Relaxed structures from a DFT study of N2H4 adsorbed on Mo/N-terminated β-Mo2N(001)

They can include metastable forms and reference structures, such as a clean host or a free molecule. Learned potentials proposed many of the starting structures, and made any amorphous part.

A slab (H4Mo72N38), relaxed in rev-vdW-DF2 with the first 72 atoms held:
114
Lattice="12.0037 0 0 -3.0009 9.0027 0 0 0 27.5" pbc="T T F"
Mo 1.511 1.5 6
Mo 7.512 1.5 6
Mo -1.49 4.501 6
Mo 4.511 4.501 6
Mo 1.51 7.502 6
Mo 7.512 7.502 6
N 0.01 0 6.094
N 6.012 0 6.094
N 3.011 3.001 6.094
N 9.013 3.001 6.094
N 0.01 6.002 6.094
N 6.012 6.002 6.094
Mo 4.511 1.5 6.189
Mo 10.513 1.5 6.189
Mo 1.511 4.501 6.189
Mo 7.512 4.501 6.189
Mo -1.49 7.502 6.189
Mo 4.511 7.502 6.189
Mo 3.011 0 7.997
Mo 9.013 0 7.997
Mo 0.01 3.001 7.997
Mo 6.012 3.001 7.997
Mo 3.011 6.002 7.997
Mo 9.013 6.002 7.997
N 1.511 1.5 8.091
N 7.512 1.5 8.091
N -1.49 4.501 8.091
N 4.511 4.501 8.091
N 1.51 7.502 8.091
N 7.512 7.502 8.091
Mo 0.01 0 8.185
Mo 6.012 0 8.185
Mo 3.011 3.001 8.185
Mo 9.013 3.001 8.185
Mo 0.01 6.002 8.185
Mo 6.012 6.002 8.185
Mo 4.511 1.5 9.993
Mo 10.513 1.5 9.993
Mo 1.511 4.501 9.993
Mo 7.512 4.501 9.993
Mo -1.49 7.502 9.993
Mo 4.511 7.502 9.993
N 3.011 0 10.088
N 9.013 0 10.088
N 0.01 3.001 10.088
N 6.012 3.001 10.088
N 3.011 6.002 10.088
N 9.013 6.002 10.088
Mo 1.511 1.5 10.182
Mo 7.512 1.5 10.182
Mo -1.49 4.501 10.182
Mo 4.511 4.501 10.182
Mo 1.51 7.502 10.182
Mo 7.512 7.502 10.182
Mo 0.01 0 11.99
Mo 6.012 0 11.99
Mo 3.011 3.001 11.99
Mo 9.013 3.001 11.99
Mo 0.01 6.002 11.99
Mo 6.012 6.002 11.99
N 4.511 1.5 12.084
N 10.513 1.5 12.084
N 1.511 4.501 12.084
N 7.512 4.501 12.084
N -1.49 7.502 12.084
N 4.511 7.502 12.084
Mo 3.011 0 12.178
Mo 9.013 0 12.178
Mo 0.01 3.001 12.178
Mo 6.012 3.001 12.178
Mo 3.011 6.002 12.178
Mo 9.013 6.002 12.178
N 6.002 5.999 14.03
Mo 7.514 1.497 14.14
N 3.009 3 14.066
N 9.017 3.006 14.06
N 0.011 5.998 14.066
Mo 7.509 7.498 14.12
N -2.987 8.996 14.052
N 3.009 9.001 14.06
Mo 1.515 1.497 14.161
Mo -1.482 4.492 14.173
Mo 4.519 4.52 14.169
Mo 1.511 7.501 14.165
Mo 4.507 1.494 14.264
Mo 10.513 1.498 14.258
Mo 1.515 4.5 14.268
Mo 7.504 4.493 14.265
Mo -1.475 7.515 14.262
Mo 4.517 7.488 14.27
Mo 9.005 0.013 15.976
Mo 0.001 3 15.991
Mo 6 2.971 15.966
Mo 2.998 5.987 15.995
Mo 8.972 5.988 15.994
Mo 0.004 8.989 15.988
Mo 0.039 0.061 16.052
Mo 3.016 2.998 16.066
Mo 9.014 2.971 16.06
Mo 0.027 6.006 16.064
Mo 6.048 5.984 16.091
Mo 3.027 8.984 16.057
N 7.512 7.562 16.22
N 1.535 1.517 16.338
N 7.499 1.497 16.309
N -1.483 4.493 16.323
N 4.515 4.505 16.321
N 1.516 7.506 16.333
H 6.924 4.521 18.175
N 6.921 5.557 18.219
N 8.33 5.956 18.186
H 8.367 6.951 18.444
H 8.88 5.413 18.864
H 6.477 5.862 19.098

A slab (H4Mo72N38), relaxed in rev-vdW-DF2 with the first 72 atoms held:
114
Lattice="12.0037 0 0 -3.0009 9.0027 0 0 0 27.5" pbc="T T F"
Mo 1.511 1.5 6
Mo 7.512 1.5 6
Mo -1.49 4.501 6
Mo 4.511 4.501 6
Mo 1.51 7.502 6
Mo 7.512 7.502 6
N 0.01 0 6.094
N 6.012 0 6.094
N 3.011 3.001 6.094
N 9.013 3.001 6.094
N 0.01 6.002 6.094
N 6.012 6.002 6.094
Mo 4.511 1.5 6.189
Mo 10.513 1.5 6.189
Mo 1.511 4.501 6.189
Mo 7.512 4.501 6.189
Mo -1.49 7.502 6.189
Mo 4.511 7.502 6.189
Mo 3.011 0 7.997
Mo 9.013 0 7.997
Mo 0.01 3.001 7.997
Mo 6.012 3.001 7.997
Mo 3.011 6.002 7.997
Mo 9.013 6.002 7.997
N 1.511 1.5 8.091
N 7.512 1.5 8.091
N -1.49 4.501 8.091
N 4.511 4.501 8.091
N 1.51 7.502 8.091
N 7.512 7.502 8.091
Mo 0.01 0 8.185
Mo 6.012 0 8.185
Mo 3.011 3.001 8.185
Mo 9.013 3.001 8.185
Mo 0.01 6.002 8.185
Mo 6.012 6.002 8.185
Mo 4.511 1.5 9.993
Mo 10.513 1.5 9.993
Mo 1.511 4.501 9.993
Mo 7.512 4.501 9.993
Mo -1.49 7.502 9.993
Mo 4.511 7.502 9.993
N 3.011 0 10.088
N 9.013 0 10.088
N 0.01 3.001 10.088
N 6.012 3.001 10.088
N 3.011 6.002 10.088
N 9.013 6.002 10.088
Mo 1.511 1.5 10.182
Mo 7.512 1.5 10.182
Mo -1.49 4.501 10.182
Mo 4.511 4.501 10.182
Mo 1.51 7.502 10.182
Mo 7.512 7.502 10.182
Mo 0.01 0 11.99
Mo 6.012 0 11.99
Mo 3.011 3.001 11.99
Mo 9.013 3.001 11.99
Mo 0.01 6.002 11.99
Mo 6.012 6.002 11.99
N 4.511 1.5 12.084
N 10.513 1.5 12.084
N 1.511 4.501 12.084
N 7.512 4.501 12.084
N -1.49 7.502 12.084
N 4.511 7.502 12.084
Mo 3.011 0 12.178
Mo 9.013 0 12.178
Mo 0.01 3.001 12.178
Mo 6.012 3.001 12.178
Mo 3.011 6.002 12.178
Mo 9.013 6.002 12.178
N 6.015 6.009 14.023
N 6.016 0.001 14.067
N 3.015 3 14.055
N 9.008 2.999 14.058
Mo 4.513 4.512 14.116
N 0.01 6.001 14.057
N -2.987 9.001 14.07
Mo 1.514 1.502 14.168
Mo 7.512 1.498 14.178
Mo -1.495 4.505 14.151
Mo 1.503 7.515 14.153
Mo 7.493 7.488 14.17
Mo 4.502 1.489 14.264
Mo 10.513 1.484 14.263
Mo 1.519 4.505 14.257
Mo 7.522 4.504 14.273
Mo -1.488 7.499 14.264
Mo 4.528 7.5 14.278
Mo 3.014 0.002 15.983
Mo 9.023 0.017 16.004
Mo 0.013 3.004 15.978
Mo 6.022 3.051 16.002
Mo 2.986 6.015 15.973
Mo 9.032 6.002 15.989
Mo 2.971 2.965 16.055
Mo 9.067 2.979 16.055
Mo 0.029 5.986 16.056
Mo 6.039 5.967 16.095
Mo -2.982 9.001 16.067
Mo 3.019 8.982 16.064
N 4.45 4.513 16.212
N 1.492 1.486 16.345
N 7.514 1.506 16.331
N -1.476 4.503 16.318
N 1.496 7.515 16.325
N 7.518 7.503 16.318
N 6.374 3.794 18.19
H 7.41 3.758 18.18
N 6.021 5.216 18.257
H 5.022 5.261 18.494
H 6.019 3.287 19.015
H 6.56 5.689 18.995

A slab (H4Mo72N38), relaxed in rev-vdW-DF2 with the first 72 atoms held:
114
Lattice="12.0037 0 0 -3.0009 9.0027 0 0 0 27.5" pbc="T T F"
Mo 1.511 1.5 6
Mo 7.512 1.5 6
Mo -1.49 4.501 6
Mo 4.511 4.501 6
Mo 1.51 7.502 6
Mo 7.512 7.502 6
N 0.01 0 6.094
N 6.012 0 6.094
N 3.011 3.001 6.094
N 9.013 3.001 6.094
N 0.01 6.002 6.094
N 6.012 6.002 6.094
Mo 4.511 1.5 6.189
Mo 10.513 1.5 6.189
Mo 1.511 4.501 6.189
Mo 7.512 4.501 6.189
Mo -1.49 7.502 6.189
Mo 4.511 7.502 6.189
Mo 3.011 0 7.997
Mo 9.013 0 7.997
Mo 0.01 3.001 7.997
Mo 6.012 3.001 7.997
Mo 3.011 6.002 7.997
Mo 9.013 6.002 7.997
N 1.511 1.5 8.091
N 7.512 1.5 8.091
N -1.49 4.501 8.091
N 4.511 4.501 8.091
N 1.51 7.502 8.091
N 7.512 7.502 8.091
Mo 0.01 0 8.185
Mo 6.012 0 8.185
Mo 3.011 3.001 8.185
Mo 9.013 3.001 8.185
Mo 0.01 6.002 8.185
Mo 6.012 6.002 8.185
Mo 4.511 1.5 9.993
Mo 10.513 1.5 9.993
Mo 1.511 4.501 9.993
Mo 7.512 4.501 9.993
Mo -1.49 7.502 9.993
Mo 4.511 7.502 9.993
N 3.011 0 10.088
N 9.013 0 10.088
N 0.01 3.001 10.088
N 6.012 3.001 10.088
N 3.011 6.002 10.088
N 9.013 6.002 10.088
Mo 1.511 1.5 10.182
Mo 7.512 1.5 10.182
Mo -1.49 4.501 10.182
Mo 4.511 4.501 10.182
Mo 1.51 7.502 10.182
Mo 7.512 7.502 10.182
Mo 0.01 0 11.99
Mo 6.012 0 11.99
Mo 3.011 3.001 11.99
Mo 9.013 3.001 11.99
Mo 0.01 6.002 11.99
Mo 6.012 6.002 11.99
N 4.511 1.5 12.084
N 10.513 1.5 12.084
N 1.511 4.501 12.084
N 7.512 4.501 12.084
N -1.49 7.502 12.084
N 4.511 7.502 12.084
Mo 3.011 0 12.178
Mo 9.013 0 12.178
Mo 0.01 3.001 12.178
Mo 6.012 3.001 12.178
Mo 3.011 6.002 12.178
Mo 9.013 6.002 12.178
N 0.011 6.002 14.013
N 3.008 3.002 14.063
N 9.014 3.002 14.064
N 6.011 6.002 14.06
N -2.988 9 14.065
N 3.011 9.001 14.063
Mo 1.512 1.499 14.16
Mo 7.512 1.5 14.169
Mo -1.474 4.517 14.156
Mo 4.509 4.499 14.16
Mo 1.496 7.486 14.154
Mo 7.514 7.505 14.161
Mo 4.511 1.497 14.265
Mo 10.515 1.504 14.266
Mo 1.504 4.514 14.28
Mo 7.516 4.504 14.262
Mo -1.48 7.494 14.279
Mo 4.508 7.5 14.262
Mo 3.02 0.017 15.98
Mo 0 2.982 15.978
Mo 6.009 3.006 15.98
Mo 3.027 6.011 15.982
Mo 8.989 5.99 15.977
Mo 6.016 8.998 15.98
Mo 6.028 0.019 16.062
Mo 3.012 3.007 16.061
Mo 8.999 2.985 16.064
Mo 0.007 6.005 16.116
Mo 6.012 6.003 16.058
Mo -2.989 8.998 16.062
N 1.512 1.5 16.324
N 7.513 1.502 16.339
N 4.515 4.502 16.325
N 10.502 4.495 16.293
N 1.524 7.513 16.293
N 7.51 7.504 16.326
N -0.006 6.008 18.349
H 1.173 4.417 18.568
H -0.932 6.283 18.699
H 0.634 6.74 18.685
H -0.396 4.115 18.866
N 0.356 4.785 19.085
